Relaxed crystal structures

Zr5AuIn2 (P4/mmm), relaxed in PBEsol:
{"group": "P4/mmm", "cell": {"a": 6.285, "c": 4.213}, "sites": [["Zr", "4k", 0.2465, 0.2465, 0.5], ["Au", "1a", 0, 0, 0], ["Zr", "1c", 0.5, 0.5, 0], ["In", "2f", 0, 0.5, 0]]}
